Relaxed structures from a DFT study of the etch step (*N)2(*NH)SiF + HF(g) + NH3(g) → (*N)2SiF2···*NH2 + NH3(g) (HF adding across the Si-N back bond (to *NH), with NH3 as the proton's relay) on β-Si3N4(0001) with 6.0 F and 6.0 NH per nm²

They can include metastable forms, forms that only their symmetry keeps from distorting, and reference structures, such as a clean host or a free molecule. Many lattices were held, and may come from another functional. Learned potentials proposed many of the starting structures, and made any amorphous part.

A slab (10 F, 28 H, 60 N and 45 Si atoms), relaxed in r2SCAN+rVV10 with the first 60 atoms held:
143
Lattice="13.1581 0 0 -6.5791 11.3953 0 0 0 25" pbc="T T F"
H 10.907 0.976 6
H 6.859 1.361 6
H 1.971 1.461 6
H 4.328 4.775 6
H 0.28 5.159 6
H 8.55 5.26 6
H -2.251 8.573 6
H 6.859 8.958 6
H 1.971 9.058 6
H 4.546 1.866 6.36
H -0.657 2.727 6.36
H 9.269 3.005 6.359
H -2.033 5.664 6.36
H 5.922 6.525 6.36
H 2.689 6.803 6.359
H 4.546 9.463 6.36
H -0.657 10.323 6.36
H -3.89 10.602 6.359
N 8.772 0 7.197
Si 10.487 0.212 7.197
Si 7.731 1.379 7.197
Si 1.52 2.207 7.197
N -0.203 2.392 7.197
N 4.609 2.426 7.197
N 8.752 2.779 7.197
N 2.193 3.798 7.197
Si 3.908 4.011 7.197
Si 1.152 5.177 7.197
Si 8.099 6.006 7.197
N -1.97 6.225 7.197
N 6.376 6.191 7.197
N 2.173 6.577 7.197
N -4.386 7.597 7.197
Si -2.672 7.809 7.197
Si 7.731 8.975 7.197
Si 1.52 9.804 7.197
N -0.203 9.989 7.197
N 4.609 10.023 7.197
N -4.406 10.375 7.197
N 4.386 0 8.649
N 10.985 1.02 8.649
N 1.97 1.372 8.649
N 6.783 1.406 8.649
Si 5.059 1.591 8.649
Si -1.152 2.42 8.649
Si 9.251 3.586 8.649
N -2.193 3.799 8.649
N 4.406 4.818 8.649
N 0.203 5.205 8.649
N 8.549 5.171 8.649
Si -1.52 5.389 8.649
Si 5.427 6.218 8.649
Si 2.672 7.384 8.649
N 4.386 7.597 8.649
N -2.173 8.617 8.649
N 1.97 8.969 8.649
N 6.782 9.003 8.649
Si 5.059 9.188 8.649
Si -1.152 10.017 8.649
Si -3.908 11.183 8.649
Si 10.491 0.19 10.081
Si 7.747 1.372 10.084
Si 1.511 2.186 10.144
N -0.222 2.395 10.089
N 4.63 2.424 10.099
N 8.761 2.786 10.101
N 2.194 3.779 10.11
Si 3.905 4.002 10.089
Si 1.165 5.162 10.089
Si 8.088 6.016 10.088
N -1.941 6.224 10.107
N 6.363 6.192 10.099
N 2.163 6.587 10.101
N -4.382 7.599 10.102
Si -2.667 7.808 10.094
Si 7.745 8.991 10.092
Si 1.505 9.799 10.094
N -0.22 9.983 10.104
N 4.627 10.01 10.104
N -4.4 10.399 10.112
N 2.202 11.383 10.099
N 10.962 1.02 11.531
N 6.812 1.335 11.52
Si -1.211 2.429 11.489
N 4.34 4.866 11.511
N 0.224 5.105 11.544
N 8.566 5.196 11.531
N -2.213 8.639 11.536
N 1.982 8.981 11.539
N 6.793 8.958 11.532
N 1.913 1.376 11.618
Si 5.104 1.614 11.566
Si 9.227 3.606 11.564
Si -1.488 5.4 11.569
Si 5.413 6.213 11.56
Si 2.658 7.387 11.569
Si 5.081 9.178 11.566
Si -1.172 10.026 11.568
Si -3.922 11.216 11.598
N 4.387 0.029 11.664
N 10.952 3.817 11.654
N 4.378 7.601 11.67
N -0.206 2.364 12.943
N 4.83 2.632 12.911
N 8.697 2.728 12.935
N 6.434 6.154 12.934
N -1.944 6.31 12.941
N 2.105 6.515 12.943
N -0.156 9.953 12.947
N 4.623 10.098 12.937
Si 10.44 0.208 12.963
Si 7.726 1.341 12.971
Si 3.924 4.051 12.967
Si 1.196 5.091 12.974
Si 8.118 6.009 12.978
Si -2.692 7.832 12.978
Si 7.726 8.925 12.979
Si 1.526 9.799 12.981
N -4.473 10.312 12.954
N 8.777 7.579 13.13
N 2.185 11.378 13.125
N 2.24 3.746 13.168
Si 1.711 2.096 13.274
H -0.52 1.55 13.477
H -0.479 3.112 13.586
H 4.823 2.099 13.773
H 9.08 3.056 13.815
H -1.885 5.807 13.819
H 5.96 6.366 13.804
H 2.573 6.78 13.803
H 4.65 9.576 13.806
H -0.619 10.214 13.811
H -4.01 10.583 13.815
F 2.983 1.22 13.863
F 10.943 1.043 14.235
F 4.342 4.94 14.23
F 0.177 5.018 14.212
F 8.612 5.175 14.247
F 6.754 8.892 14.245
F 6.793 1.307 14.263
F -2.237 8.661 14.262
F 2.033 8.981 14.253
F 1.059 1.866 14.779
